Relaxed point defects in Ba2NbZrO6 (P-6m2)

Each is one defect in a periodic cell, named by the atoms that it adds and removes. Nearby atoms may have rearranged, and its site needn't be the most stable one. Unless it was free, the lattice is the bulk crystal's, which may come from another functional.

One Zr vacancy (Ba12Nb6O36Zr5), relaxed in r2SCAN:
59
Lattice="8.9841 5.1869 0 -8.9841 5.1869 0 11.9787 20.7478 9.7797" pbc="T T T"
O 4.656 4.008 0.013
Ba 6.041 6.923 0.014
O 1.644 9.136 0.023
O -4.791 4.318 0.074
Ba -6.042 6.911 0.35
Nb 8.936 8.669 1.241
Nb -2.967 8.614 1.377
Nb 3.021 8.598 1.444
O 1.703 7.41 2.264
O -1.28 8.133 2.269
O 8.606 10.386 2.319
O 4.537 7.825 2.39
O -3.137 10.311 2.37
O -1.464 12.844 2.373
O 4.824 12.875 2.421
O 1.385 13.184 2.351
O 2.853 10.083 2.502
Ba 0.24 10.566 2.92
Ba 3.005 15.246 2.896
Ba 5.793 10.405 2.974
Zr 8.981 12.08 3.362
Zr -2.953 12.054 3.507
O 7.524 11.605 4.785
O 9.302 13.639 4.801
Ba 0.062 13.775 4.778
O 1.209 16.274 4.809
Ba 5.947 13.824 4.912
O 7.26 16.301 4.891
O 6.208 18.817 4.911
O 4.575 16.646 4.953
O 3.224 13.878 5.11
O 13.482 16.209 5.137
O 10.335 16.569 5.123
Ba 3.056 19.035 5.057
Zr 12 17.255 5.902
Zr 9.034 22.509 6.214
Zr 6.026 17.292 6.372
O 8.737 20.7 7.289
Ba 12.056 20.722 7.293
O 10.622 23.156 7.317
O 7.573 23.582 7.3
O 7.674 18.028 7.395
O 10.542 18.344 7.367
Ba 5.898 20.738 7.406
O 2.889 20.757 7.423
O 4.639 23.288 7.391
O 13.594 23.464 7.427
Ba 9.108 25.983 7.386
O 14.876 20.706 7.454
Nb 9.088 19.078 8.333
Nb 6.018 24.131 8.398
Nb 11.985 24.231 8.535
O 10.403 24.812 9.626
O 19.191 25.222 9.592
O 15.282 27.819 9.594
Ba 12.01 27.653 9.664
O 9.289 27.94 9.746
O 12.147 22.583 9.757
O 13.279 25.214 9.772
